Relaxed structures from a DFT study of Rh(CH2CHCHCH2)Cp adsorbed on Rh(211) precovered with 11.2 H per nm²

They can include metastable forms and reference structures, such as a clean host or a free molecule. Learned potentials proposed many of the starting structures, and made any amorphous part.

A slab (H20Rh120), relaxed in rev-vdW-DF2 with the first 60 atoms held:
140
Lattice="13.4753 0 0 -2.6951 13.2031 0 0 0 22.5" pbc="T T F"
Rh 6.738 0 6
Rh -0.27 1.32 6
Rh 6.199 2.641 6
Rh -0.808 3.961 6
Rh 5.66 5.281 6
Rh -1.347 6.601 6
Rh 5.121 7.922 6
Rh -1.887 9.242 6
Rh 4.582 10.562 6
Rh -2.426 11.883 6
Rh 2.156 0.44 6.778
Rh 8.624 1.76 6.778
Rh 1.617 3.081 6.778
Rh 8.085 4.401 6.778
Rh 1.078 5.721 6.778
Rh 7.546 7.042 6.778
Rh 0.539 8.362 6.778
Rh 7.007 9.682 6.778
Rh 0 11.002 6.778
Rh 6.468 12.323 6.778
Rh 11.05 0.88 7.556
Rh 4.043 2.2 7.556
Rh 10.511 3.521 7.556
Rh 3.504 4.841 7.556
Rh 9.972 6.161 7.556
Rh 2.965 7.482 7.556
Rh 9.433 8.802 7.556
Rh 2.426 10.122 7.556
Rh 8.894 11.443 7.556
Rh 1.887 12.763 7.556
Rh 0 0 8.334
Rh 6.468 1.32 8.334
Rh -0.539 2.641 8.334
Rh 5.929 3.961 8.334
Rh -1.078 5.281 8.334
Rh 5.39 6.601 8.334
Rh -1.617 7.922 8.334
Rh 4.851 9.242 8.334
Rh -2.156 10.562 8.334
Rh 4.312 11.883 8.334
Rh 8.894 0.44 9.112
Rh 1.887 1.76 9.112
Rh 8.355 3.081 9.112
Rh 1.347 4.401 9.112
Rh 7.816 5.721 9.112
Rh 0.808 7.042 9.112
Rh 7.277 8.362 9.112
Rh 0.27 9.682 9.112
Rh 6.738 11.002 9.112
Rh -0.269 12.323 9.112
Rh 4.312 0.88 9.89
Rh 10.78 2.2 9.89
Rh 3.773 3.521 9.89
Rh 10.241 4.841 9.89
Rh 3.234 6.161 9.89
Rh 9.702 7.482 9.89
Rh 2.695 8.802 9.89
Rh 9.163 10.122 9.89
Rh 2.156 11.443 9.89
Rh 8.624 12.763 9.89
Rh 13.194 1.318 10.646
Rh 6.186 2.639 10.643
Rh 12.652 3.961 10.648
Rh 5.647 5.28 10.642
Rh 12.113 6.599 10.65
Rh 5.108 7.92 10.646
Rh 11.576 9.24 10.643
Rh 4.566 10.562 10.648
Rh 11.037 11.882 10.642
Rh 4.027 13.2 10.65
Rh 2.129 0.433 11.419
Rh 8.595 1.756 11.418
Rh 1.589 3.075 11.416
Rh 8.055 4.395 11.412
Rh 1.057 5.717 11.411
Rh 7.519 7.035 11.419
Rh 0.509 8.358 11.418
Rh 6.979 9.677 11.416
Rh -0.03 10.997 11.412
Rh 6.447 12.319 11.411
Rh 11.054 0.882 12.185
Rh 4.046 2.2 12.182
Rh 10.513 3.522 12.188
Rh 3.508 4.843 12.181
Rh 9.975 6.16 12.189
Rh 2.969 7.484 12.185
Rh 9.436 8.801 12.182
Rh 2.428 10.123 12.188
Rh 8.898 11.444 12.181
Rh 1.889 12.762 12.189
Rh 6.432 1.325 13.032
Rh 12.904 2.632 13.023
Rh 5.913 3.958 12.997
Rh 12.367 5.276 13.022
Rh 5.36 6.586 13.03
Rh 11.823 7.927 13.032
Rh 4.819 9.233 13.024
Rh 11.304 10.56 12.997
Rh 4.282 11.878 13.022
Rh 10.75 13.187 13.03
Rh 8.881 0.441 13.772
Rh 1.88 1.756 13.773
Rh 8.317 3.078 13.752
Rh 1.338 4.4 13.771
Rh 7.78 5.712 13.752
Rh 0.796 7.042 13.772
Rh 7.27 8.358 13.773
Rh 0.231 9.679 13.752
Rh 6.728 11.002 13.771
Rh -0.305 12.313 13.751
H 0.564 2.865 14.447
H 0.018 5.505 14.449
H 5.954 9.467 14.447
H 5.409 12.106 14.449
H 1.086 0.222 14.459
Rh 4.28 0.883 14.467
H 7.554 1.545 14.46
Rh 10.749 2.186 14.466
Rh 3.754 3.519 14.457
Rh 10.22 4.836 14.476
Rh 3.2 6.153 14.464
H 6.476 6.823 14.459
Rh 9.671 7.485 14.467
H -0.53 8.145 14.46
Rh 2.664 8.788 14.466
Rh 9.144 10.12 14.457
Rh 2.135 11.438 14.476
Rh 8.591 12.754 14.464
H 8.445 4.473 14.96
H 0.36 11.075 14.96
H 11.522 0.976 15.479
H 4.542 2.303 15.467
H 11.036 3.617 15.454
H 3.973 4.937 15.479
H 10.489 6.274 15.456
H 3.437 7.578 15.479
H 9.932 8.905 15.467
H 2.95 10.219 15.455
H 9.364 11.538 15.479
H 2.404 12.875 15.456

A slab (H20Rh120), relaxed in rev-vdW-DF2 with the first 60 atoms held:
140
Lattice="13.4753 0 0 -2.6951 13.2031 0 0 0 22.5" pbc="T T F"
Rh 6.738 0 6
Rh -0.27 1.32 6
Rh 6.199 2.641 6
Rh -0.808 3.961 6
Rh 5.66 5.281 6
Rh -1.347 6.601 6
Rh 5.121 7.922 6
Rh -1.887 9.242 6
Rh 4.582 10.562 6
Rh -2.426 11.883 6
Rh 2.156 0.44 6.778
Rh 8.624 1.76 6.778
Rh 1.617 3.081 6.778
Rh 8.085 4.401 6.778
Rh 1.078 5.721 6.778
Rh 7.546 7.042 6.778
Rh 0.539 8.362 6.778
Rh 7.007 9.682 6.778
Rh 0 11.002 6.778
Rh 6.468 12.323 6.778
Rh 11.05 0.88 7.556
Rh 4.043 2.2 7.556
Rh 10.511 3.521 7.556
Rh 3.504 4.841 7.556
Rh 9.972 6.161 7.556
Rh 2.965 7.482 7.556
Rh 9.433 8.802 7.556
Rh 2.426 10.122 7.556
Rh 8.894 11.443 7.556
Rh 1.887 12.763 7.556
Rh 0 0 8.334
Rh 6.468 1.32 8.334
Rh -0.539 2.641 8.334
Rh 5.929 3.961 8.334
Rh -1.078 5.281 8.334
Rh 5.39 6.601 8.334
Rh -1.617 7.922 8.334
Rh 4.851 9.242 8.334
Rh -2.156 10.562 8.334
Rh 4.312 11.883 8.334
Rh 8.894 0.44 9.112
Rh 1.887 1.76 9.112
Rh 8.355 3.081 9.112
Rh 1.347 4.401 9.112
Rh 7.816 5.721 9.112
Rh 0.808 7.042 9.112
Rh 7.277 8.362 9.112
Rh 0.27 9.682 9.112
Rh 6.738 11.002 9.112
Rh -0.269 12.323 9.112
Rh 4.312 0.88 9.89
Rh 10.78 2.2 9.89
Rh 3.773 3.521 9.89
Rh 10.241 4.841 9.89
Rh 3.234 6.161 9.89
Rh 9.702 7.482 9.89
Rh 2.695 8.802 9.89
Rh 9.163 10.122 9.89
Rh 2.156 11.443 9.89
Rh 8.624 12.763 9.89
Rh 13.188 1.317 10.645
Rh 6.18 2.638 10.645
Rh 12.649 3.958 10.645
Rh 5.641 5.278 10.645
Rh 12.11 6.598 10.645
Rh 5.102 7.919 10.645
Rh 11.571 9.239 10.645
Rh 4.563 10.559 10.645
Rh 11.032 11.88 10.645
Rh 4.024 13.2 10.645
Rh 2.133 0.436 11.405
Rh 8.601 1.756 11.405
Rh 1.594 3.077 11.405
Rh 8.062 4.397 11.405
Rh 1.055 5.717 11.405
Rh 7.523 7.037 11.405
Rh 0.516 8.358 11.405
Rh 6.984 9.678 11.405
Rh -0.023 10.998 11.405
Rh 6.445 12.319 11.405
Rh 11.045 0.88 12.181
Rh 4.038 2.2 12.181
Rh 10.506 3.52 12.181
Rh 3.499 4.841 12.181
Rh 9.967 6.161 12.181
Rh 2.96 7.481 12.181
Rh 9.428 8.802 12.181
Rh 2.421 10.122 12.181
Rh 8.889 11.442 12.181
Rh 1.882 12.762 12.181
Rh 0.007 0.001 12.996
Rh 6.476 1.322 12.996
Rh -0.531 2.642 12.996
Rh 5.937 3.962 12.996
Rh -1.071 5.282 12.996
Rh 5.398 6.603 12.996
Rh -1.609 7.923 12.996
Rh 4.859 9.243 12.996
Rh -2.149 10.564 12.996
Rh 4.32 11.884 12.996
Rh 8.838 0.429 13.709
Rh 1.83 1.749 13.709
Rh 8.299 3.07 13.709
Rh 1.291 4.39 13.709
Rh 7.759 5.71 13.709
Rh 0.752 7.03 13.709
Rh 7.22 8.351 13.709
Rh 0.213 9.671 13.709
Rh 6.681 10.991 13.709
Rh -0.326 12.312 13.709
Rh 4.327 0.884 14.517
Rh 10.795 2.204 14.517
Rh 3.788 3.524 14.517
Rh 10.256 4.845 14.517
Rh 3.249 6.165 14.517
Rh 9.717 7.485 14.517
Rh 2.71 8.806 14.517
Rh 9.178 10.126 14.517
Rh 2.171 11.446 14.517
Rh 8.639 12.766 14.517
H 12.148 1.103 14.857
H 5.141 2.423 14.857
H 11.609 3.743 14.858
H 4.602 5.064 14.857
H 11.07 6.384 14.857
H 4.063 7.704 14.857
H 10.531 9.025 14.857
H 3.524 10.345 14.857
H 9.993 11.665 14.856
H 2.985 12.985 14.857
H 9.991 0.664 15.125
H 2.984 1.985 15.125
H 9.452 3.305 15.125
H 2.445 4.625 15.125
H 8.913 5.946 15.124
H 1.906 7.266 15.125
H 8.374 8.586 15.125
H 1.367 9.907 15.125
H 7.835 11.227 15.125
H 0.828 12.547 15.124

A slab (H20Rh120), relaxed in rev-vdW-DF2 with the first 60 atoms held:
140
Lattice="13.4753 0 0 -2.6951 13.2031 0 0 0 22.5" pbc="T T F"
Rh 6.738 0 6
Rh -0.27 1.32 6
Rh 6.199 2.641 6
Rh -0.808 3.961 6
Rh 5.66 5.281 6
Rh -1.347 6.601 6
Rh 5.121 7.922 6
Rh -1.887 9.242 6
Rh 4.582 10.562 6
Rh -2.426 11.883 6
Rh 2.156 0.44 6.778
Rh 8.624 1.76 6.778
Rh 1.617 3.081 6.778
Rh 8.085 4.401 6.778
Rh 1.078 5.721 6.778
Rh 7.546 7.042 6.778
Rh 0.539 8.362 6.778
Rh 7.007 9.682 6.778
Rh 0 11.002 6.778
Rh 6.468 12.323 6.778
Rh 11.05 0.88 7.556
Rh 4.043 2.2 7.556
Rh 10.511 3.521 7.556
Rh 3.504 4.841 7.556
Rh 9.972 6.161 7.556
Rh 2.965 7.482 7.556
Rh 9.433 8.802 7.556
Rh 2.426 10.122 7.556
Rh 8.894 11.443 7.556
Rh 1.887 12.763 7.556
Rh 0 0 8.334
Rh 6.468 1.32 8.334
Rh -0.539 2.641 8.334
Rh 5.929 3.961 8.334
Rh -1.078 5.281 8.334
Rh 5.39 6.601 8.334
Rh -1.617 7.922 8.334
Rh 4.851 9.242 8.334
Rh -2.156 10.562 8.334
Rh 4.312 11.883 8.334
Rh 8.894 0.44 9.112
Rh 1.887 1.76 9.112
Rh 8.355 3.081 9.112
Rh 1.347 4.401 9.112
Rh 7.816 5.721 9.112
Rh 0.808 7.042 9.112
Rh 7.277 8.362 9.112
Rh 0.27 9.682 9.112
Rh 6.738 11.002 9.112
Rh -0.269 12.323 9.112
Rh 4.312 0.88 9.89
Rh 10.78 2.2 9.89
Rh 3.773 3.521 9.89
Rh 10.241 4.841 9.89
Rh 3.234 6.161 9.89
Rh 9.702 7.482 9.89
Rh 2.695 8.802 9.89
Rh 9.163 10.122 9.89
Rh 2.156 11.443 9.89
Rh 8.624 12.763 9.89
Rh 13.19 1.32 10.648
Rh 6.183 2.639 10.647
Rh 12.653 3.958 10.643
Rh 5.644 5.279 10.643
Rh 5.107 7.922 10.646
Rh 11.576 9.242 10.643
Rh 4.566 10.56 10.65
Rh 11.037 11.881 10.646
Rh 4.029 13.201 10.645
Rh 12.11 6.598 10.65
Rh 2.127 0.434 11.417
Rh 8.593 1.754 11.417
Rh 1.594 3.077 11.409
Rh 8.056 4.39 11.415
Rh 1.046 5.72 11.414
Rh 7.516 7.035 11.414
Rh 0.508 8.355 11.416
Rh 6.986 9.679 11.411
Rh -0.028 10.994 11.418
Rh 6.438 12.319 11.417
Rh 11.052 0.881 12.189
Rh 4.036 2.199 12.185
Rh 10.517 3.521 12.186
Rh 3.508 4.842 12.184
Rh 9.965 6.158 12.185
Rh 2.97 7.485 12.188
Rh 9.438 8.802 12.183
Rh 2.429 10.121 12.189
Rh 8.899 11.444 12.186
Rh 1.89 12.764 12.184
Rh 6.444 1.303 13.027
Rh 12.909 2.646 13.028
Rh 5.903 3.973 13.027
Rh 12.382 5.262 13.025
Rh 5.362 6.587 13.028
Rh 11.829 7.93 13.027
Rh 4.824 9.235 13.019
Rh 11.291 10.547 13.03
Rh 4.28 11.887 13.032
Rh 10.744 13.196 13.022
Rh 1.338 4.411 13.735
Rh 7.806 5.705 13.734
Rh 8.868 0.426 13.757
Rh 1.863 1.761 13.769
Rh 8.334 3.1 13.756
Rh 0.799 7.019 13.753
Rh 7.262 8.357 13.773
Rh 0.24 9.686 13.757
Rh 6.726 11 13.772
Rh -0.283 12.321 13.775
H 6.592 2.74 14.198
H -0.944 6.666 14.197
H 1.095 0.223 14.449
H 0.547 2.883 14.448
H 6.491 6.812 14.444
H 5.947 9.464 14.449
Rh 4.265 0.87 14.465
Rh 10.767 2.196 14.476
Rh 3.727 3.515 14.465
Rh 10.186 4.839 14.468
Rh 3.19 6.14 14.467
Rh 9.653 7.477 14.466
Rh 2.681 8.801 14.475
Rh 9.129 10.11 14.464
H -1.074 10.783 14.46
Rh 2.125 11.447 14.468
H 5.398 12.103 14.461
Rh 8.595 12.748 14.467
H 9.001 1.848 14.948
H 0.924 8.425 14.949
H 11.59 0.978 15.449
H 2.961 10.241 15.449
H 4.406 2.279 15.52
H 11.013 3.634 15.461
H 3.964 4.929 15.489
H 10.355 6.247 15.517
H 3.477 7.572 15.457
H 9.875 8.884 15.495
H 9.365 11.535 15.481
H 2.353 12.864 15.485

A slab (H20Rh120), relaxed in rev-vdW-DF2 with the first 60 atoms held:
140
Lattice="13.4753 0 0 -2.6951 13.2031 0 0 0 22.5" pbc="T T F"
Rh 6.738 0 6
Rh -0.27 1.32 6
Rh 6.199 2.641 6
Rh -0.808 3.961 6
Rh 5.66 5.281 6
Rh -1.347 6.601 6
Rh 5.121 7.922 6
Rh -1.887 9.242 6
Rh 4.582 10.562 6
Rh -2.426 11.883 6
Rh 2.156 0.44 6.778
Rh 8.624 1.76 6.778
Rh 1.617 3.081 6.778
Rh 8.085 4.401 6.778
Rh 1.078 5.721 6.778
Rh 7.546 7.042 6.778
Rh 0.539 8.362 6.778
Rh 7.007 9.682 6.778
Rh 0 11.002 6.778
Rh 6.468 12.323 6.778
Rh 11.05 0.88 7.556
Rh 4.043 2.2 7.556
Rh 10.511 3.521 7.556
Rh 3.504 4.841 7.556
Rh 9.972 6.161 7.556
Rh 2.965 7.482 7.556
Rh 9.433 8.802 7.556
Rh 2.426 10.122 7.556
Rh 8.894 11.443 7.556
Rh 1.887 12.763 7.556
Rh 0 0 8.334
Rh 6.468 1.32 8.334
Rh -0.539 2.641 8.334
Rh 5.929 3.961 8.334
Rh -1.078 5.281 8.334
Rh 5.39 6.601 8.334
Rh -1.617 7.922 8.334
Rh 4.851 9.242 8.334
Rh -2.156 10.562 8.334
Rh 4.312 11.883 8.334
Rh 8.894 0.44 9.112
Rh 1.887 1.76 9.112
Rh 8.355 3.081 9.112
Rh 1.347 4.401 9.112
Rh 7.816 5.721 9.112
Rh 0.808 7.042 9.112
Rh 7.277 8.362 9.112
Rh 0.27 9.682 9.112
Rh 6.738 11.002 9.112
Rh -0.269 12.323 9.112
Rh 4.312 0.88 9.89
Rh 10.78 2.2 9.89
Rh 3.773 3.521 9.89
Rh 10.241 4.841 9.89
Rh 3.234 6.161 9.89
Rh 9.702 7.482 9.89
Rh 2.695 8.802 9.89
Rh 9.163 10.122 9.89
Rh 2.156 11.443 9.89
Rh 8.624 12.763 9.89
Rh 13.187 1.317 10.643
Rh 6.181 2.638 10.644
Rh 12.648 3.958 10.643
Rh 12.114 6.599 10.64
Rh 5.104 7.918 10.644
Rh 11.569 9.238 10.644
Rh 4.564 10.559 10.645
Rh 11.03 11.88 10.645
Rh 4.025 13.201 10.645
Rh 5.641 5.278 10.656
Rh 2.131 0.433 11.402
Rh 8.602 1.759 11.405
Rh 1.591 3.075 11.403
Rh 8.06 4.398 11.41
Rh 1.052 5.717 11.403
Rh 7.521 7.035 11.411
Rh 0.514 8.36 11.403
Rh 6.983 9.676 11.404
Rh -0.023 10.998 11.403
Rh 6.445 12.319 11.403
Rh 11.047 0.878 12.181
Rh 4.036 2.199 12.175
Rh 10.506 3.521 12.181
Rh 3.49 4.838 12.186
Rh 9.968 6.163 12.181
Rh 2.958 7.481 12.175
Rh 9.426 8.802 12.181
Rh 2.421 10.122 12.179
Rh 8.888 11.44 12.181
Rh 1.882 12.762 12.179
Rh 0.013 0.007 12.999
Rh 6.48 1.319 12.995
Rh -0.532 2.64 12.993
Rh 5.919 3.937 13.028
Rh -1.072 5.284 12.993
Rh 5.371 6.62 13.029
Rh -1.601 7.919 12.998
Rh 4.862 9.247 12.996
Rh -2.148 10.564 12.995
Rh 4.321 11.884 12.998
Rh 8.842 0.427 13.708
Rh 1.834 1.744 13.709
Rh 8.311 3.061 13.713
Rh 1.282 4.388 13.706
Rh 7.788 5.716 13.734
Rh 0.756 7.036 13.708
Rh 7.229 8.363 13.713
Rh 0.212 9.674 13.707
Rh 6.685 10.995 13.708
Rh -0.326 12.309 13.707
H 6.032 5.356 14.213
Rh 4.323 0.88 14.516
Rh 10.802 2.204 14.519
Rh 3.732 3.512 14.492
Rh 10.264 4.845 14.518
Rh 3.192 6.153 14.492
Rh 9.727 7.489 14.516
Rh 2.706 8.807 14.517
Rh 9.185 10.129 14.518
Rh 2.17 11.446 14.516
Rh 8.646 12.767 14.516
H 5.165 2.439 14.686
H 4.092 7.697 14.685
H 11.083 6.386 14.848
H 3.535 10.352 14.824
H 2.998 12.982 14.824
H 12.145 1.1 14.886
H 11.613 3.736 14.875
H 10.533 9.033 14.875
H 9.988 11.666 14.887
H 9.993 0.664 15.121
H 9.46 3.304 15.128
H 2.435 4.622 15.148
H 8.382 8.591 15.127
H 1.369 9.905 15.13
H 7.836 11.227 15.121
H 0.829 12.549 15.13
H 3 1.982 15.162
H 8.932 5.951 15.152
H 1.92 7.275 15.163

A slab (C9H31Rh121), relaxed in rev-vdW-DF2 with the first 60 atoms held:
161
Lattice="13.4753 0 0 -2.6951 13.2031 0 0 0 25" pbc="T T F"
Rh 6.738 0 6
Rh -0.27 1.32 6
Rh 6.199 2.641 6
Rh -0.808 3.961 6
Rh 5.66 5.281 6
Rh -1.347 6.601 6
Rh 5.121 7.922 6
Rh -1.887 9.242 6
Rh 4.582 10.562 6
Rh -2.426 11.883 6
Rh 2.156 0.44 6.778
Rh 8.624 1.76 6.778
Rh 1.617 3.081 6.778
Rh 8.085 4.401 6.778
Rh 1.078 5.721 6.778
Rh 7.546 7.042 6.778
Rh 0.539 8.362 6.778
Rh 7.007 9.682 6.778
Rh 0 11.002 6.778
Rh 6.468 12.323 6.778
Rh 11.05 0.88 7.556
Rh 4.043 2.2 7.556
Rh 10.511 3.521 7.556
Rh 3.504 4.841 7.556
Rh 9.972 6.161 7.556
Rh 2.965 7.482 7.556
Rh 9.433 8.802 7.556
Rh 2.426 10.122 7.556
Rh 8.894 11.443 7.556
Rh 1.887 12.763 7.556
Rh 0 0 8.334
Rh 6.468 1.32 8.334
Rh -0.539 2.641 8.334
Rh 5.929 3.961 8.334
Rh -1.078 5.281 8.334
Rh 5.39 6.601 8.334
Rh -1.617 7.922 8.334
Rh 4.851 9.242 8.334
Rh -2.156 10.562 8.334
Rh 4.312 11.883 8.334
Rh 8.894 0.44 9.112
Rh 1.887 1.76 9.112
Rh 8.355 3.081 9.112
Rh 1.347 4.401 9.112
Rh 7.816 5.721 9.112
Rh 0.808 7.042 9.112
Rh 7.277 8.362 9.112
Rh 0.27 9.682 9.112
Rh 6.738 11.002 9.112
Rh -0.269 12.323 9.112
Rh 4.312 0.88 9.89
Rh 10.78 2.2 9.89
Rh 3.773 3.521 9.89
Rh 10.241 4.841 9.89
Rh 3.234 6.161 9.89
Rh 9.702 7.482 9.89
Rh 2.695 8.802 9.89
Rh 9.163 10.122 9.89
Rh 2.156 11.443 9.89
Rh 8.624 12.763 9.89
Rh 6.725 0.005 10.628
Rh 13.197 1.317 10.642
Rh 6.182 2.637 10.642
Rh 5.646 5.279 10.64
Rh 12.118 6.601 10.636
Rh 5.102 7.919 10.642
Rh 11.573 9.241 10.649
Rh 4.563 10.568 10.647
Rh 11.043 11.881 10.646
Rh 12.645 3.955 10.657
Rh 2.128 0.429 11.425
Rh 8.606 1.751 11.407
Rh 1.588 3.075 11.424
Rh 8.066 4.39 11.41
Rh 1.049 5.711 11.418
Rh 7.525 7.034 11.41
Rh 0.515 8.36 11.425
Rh 6.981 9.681 11.408
Rh -0.014 10.995 11.424
Rh 6.441 12.328 11.422
Rh 11.034 0.871 12.187
Rh 4.04 2.202 12.179
Rh 10.504 3.498 12.223
Rh 3.497 4.861 12.21
Rh 9.975 6.154 12.178
Rh 2.96 7.485 12.209
Rh 9.429 8.792 12.187
Rh 2.429 10.101 12.212
Rh 8.881 11.449 12.215
Rh 1.89 12.757 12.188
Rh 13.445 0.016 13.007
Rh 6.461 1.301 12.976
Rh 5.897 3.942 13.012
Rh 12.365 5.294 13.011
Rh 5.36 6.614 12.997
Rh 11.848 7.892 13.014
Rh 4.851 9.242 13.005
Rh 11.288 10.554 13.033
Rh 4.309 11.884 13.012
Rh 12.919 2.602 13.056
Rh 8.314 3.06 13.688
Rh 0.766 7.023 13.738
Rh 7.238 8.341 13.736
Rh 6.692 10.99 13.75
Rh 8.815 0.413 13.781
Rh 1.863 1.753 13.756
Rh 1.332 4.399 13.777
Rh 7.767 5.7 13.806
Rh 0.268 9.676 13.777
Rh -0.275 12.328 13.788
H -0.402 4.076 14.174
H -1.476 9.311 14.186
H -2.017 11.978 14.188
H 6.991 4.162 14.445
H 6.457 6.786 14.434
Rh 4.343 0.904 14.47
Rh 3.795 3.505 14.471
Rh 10.216 4.832 14.484
Rh 3.281 6.154 14.509
Rh 9.697 7.461 14.495
Rh 9.121 10.073 14.473
Rh 2.199 11.479 14.49
Rh 8.586 12.716 14.475
H 12.446 1.936 14.585
Rh 10.681 2.119 14.58
Rh 2.722 8.825 14.562
H 2.532 0.524 14.94
H 1.976 3.156 14.938
H 1.448 5.798 14.922
H 0.919 8.4 14.897
H 0.4 11.094 14.946
H 7.381 9.777 14.957
H 10.912 6.328 15.122
H 8.872 5.935 15.197
H 4.242 4.937 15.346
Rh 4.581 10.665 15.273
H 4.735 2.341 15.403
H 9.418 11.495 15.438
H 2.487 12.922 15.449
H 10.936 3.606 15.49
H 9.902 8.9 15.508
C 8.208 0.421 15.823
H 7.222 0.903 15.806
C 9.263 1.372 16.222
C 3.577 7.653 16.431
C 5.453 12.257 16.41
C 10.627 1.036 16.453
H 8.203 13.155 16.485
H 8.907 2.34 16.592
H 3.189 6.628 16.6
H 5.788 7.317 16.551
C 4.946 7.998 16.666
C 2.772 8.836 16.71
H 6.435 11.881 16.732
H 11.239 1.621 17.143
H 1.744 8.797 17.073
C 5.03 9.338 17.095
C 3.696 9.895 17.118
H 4.758 12.269 17.268
H 5.925 9.789 17.52
H 3.376 10.731 17.739

A slab (C9H31Rh121), relaxed in rev-vdW-DF2 with the first 60 atoms held:
161
Lattice="13.4753 0 0 -2.6951 13.2031 0 0 0 25" pbc="T T F"
Rh 6.738 0 6
Rh -0.27 1.32 6
Rh 6.199 2.641 6
Rh -0.808 3.961 6
Rh 5.66 5.281 6
Rh -1.347 6.601 6
Rh 5.121 7.922 6
Rh -1.887 9.242 6
Rh 4.582 10.562 6
Rh -2.426 11.883 6
Rh 2.156 0.44 6.778
Rh 8.624 1.76 6.778
Rh 1.617 3.081 6.778
Rh 8.085 4.401 6.778
Rh 1.078 5.721 6.778
Rh 7.546 7.042 6.778
Rh 0.539 8.362 6.778
Rh 7.007 9.682 6.778
Rh 0 11.002 6.778
Rh 6.468 12.323 6.778
Rh 11.05 0.88 7.556
Rh 4.043 2.2 7.556
Rh 10.511 3.521 7.556
Rh 3.504 4.841 7.556
Rh 9.972 6.161 7.556
Rh 2.965 7.482 7.556
Rh 9.433 8.802 7.556
Rh 2.426 10.122 7.556
Rh 8.894 11.443 7.556
Rh 1.887 12.763 7.556
Rh 0 0 8.334
Rh 6.468 1.32 8.334
Rh -0.539 2.641 8.334
Rh 5.929 3.961 8.334
Rh -1.078 5.281 8.334
Rh 5.39 6.601 8.334
Rh -1.617 7.922 8.334
Rh 4.851 9.242 8.334
Rh -2.156 10.562 8.334
Rh 4.312 11.883 8.334
Rh 8.894 0.44 9.112
Rh 1.887 1.76 9.112
Rh 8.355 3.081 9.112
Rh 1.347 4.401 9.112
Rh 7.816 5.721 9.112
Rh 0.808 7.042 9.112
Rh 7.277 8.362 9.112
Rh 0.27 9.682 9.112
Rh 6.738 11.002 9.112
Rh -0.269 12.323 9.112
Rh 4.312 0.88 9.89
Rh 10.78 2.2 9.89
Rh 3.773 3.521 9.89
Rh 10.241 4.841 9.89
Rh 3.234 6.161 9.89
Rh 9.702 7.482 9.89
Rh 2.695 8.802 9.89
Rh 9.163 10.122 9.89
Rh 2.156 11.443 9.89
Rh 8.624 12.763 9.89
Rh 6.725 0.003 10.631
Rh 13.197 1.317 10.643
Rh 6.182 2.636 10.642
Rh 5.647 5.279 10.638
Rh 12.118 6.601 10.636
Rh 5.102 7.916 10.639
Rh 11.573 9.241 10.649
Rh 11.042 11.882 10.645
Rh 12.645 3.955 10.657
Rh 4.563 10.566 10.653
Rh 2.128 0.429 11.425
Rh 8.605 1.75 11.405
Rh 1.588 3.075 11.426
Rh 8.065 4.391 11.409
Rh 1.048 5.71 11.416
Rh 7.526 7.034 11.408
Rh 0.515 8.36 11.425
Rh 6.982 9.683 11.409
Rh -0.016 10.996 11.423
Rh 6.437 12.321 11.428
Rh 11.034 0.871 12.187
Rh 4.04 2.201 12.178
Rh 10.504 3.499 12.222
Rh 3.497 4.86 12.206
Rh 9.975 6.155 12.178
Rh 2.96 7.485 12.202
Rh 9.43 8.793 12.186
Rh 2.425 10.105 12.211
Rh 8.88 11.45 12.213
Rh 1.892 12.752 12.193
Rh 13.446 0.016 13.011
Rh 6.459 1.302 12.975
Rh 5.896 3.943 13.013
Rh 12.366 5.294 13.01
Rh 5.365 6.614 12.991
Rh 11.849 7.892 13.015
Rh 4.847 9.247 12.99
Rh 11.282 10.556 13.028
Rh 4.306 11.878 13.043
Rh 12.919 2.603 13.057
Rh 8.313 3.062 13.685
Rh 0.767 7.024 13.736
Rh 7.241 8.341 13.729
Rh 8.818 0.415 13.766
Rh 1.862 1.754 13.756
Rh 1.334 4.403 13.779
Rh 7.764 5.703 13.806
Rh 0.263 9.677 13.774
Rh 6.683 10.986 13.764
Rh -0.277 12.328 13.787
H -0.399 4.079 14.176
H -1.486 9.313 14.183
H -2.018 11.979 14.189
H 6.992 4.163 14.444
H 6.444 6.787 14.437
Rh 4.34 0.905 14.469
Rh 3.791 3.508 14.47
Rh 10.215 4.834 14.483
Rh 3.29 6.158 14.497
Rh 9.696 7.462 14.494
Rh 9.121 10.075 14.473
Rh 2.192 11.481 14.498
Rh 8.582 12.716 14.471
H 12.442 1.923 14.581
Rh 10.679 2.122 14.58
Rh 2.719 8.828 14.569
H 2.531 0.524 14.941
H 1.974 3.155 14.938
H 1.474 5.812 14.93
H 0.904 8.4 14.888
H 0.388 11.092 14.946
H 7.388 9.785 14.963
H 10.911 6.33 15.121
H 8.872 5.935 15.197
Rh 4.604 10.596 15.339
H 4.732 2.342 15.4
H 4.213 4.933 15.365
H 9.409 11.497 15.443
H 10.945 3.611 15.484
H 9.903 8.902 15.506
H 2.481 12.931 15.45
C 8.192 0.458 15.789
H 7.208 0.945 15.76
C 9.246 1.406 16.208
C 3.695 7.923 16.284
H 5.958 8.089 16.348
C 5.427 12.307 16.403
C 10.603 1.062 16.463
H 3.591 6.832 16.482
C 4.998 8.575 16.514
H 8.179 13.183 16.493
H 8.888 2.373 16.577
C 2.69 8.874 16.725
H 6.407 11.953 16.754
H 1.687 8.614 17.063
H 11.207 1.648 17.158
C 3.399 10.051 17.223
H 4.716 12.348 17.245
C 4.804 9.75 17.287
H 2.907 10.876 17.737
H 5.557 10.259 17.884
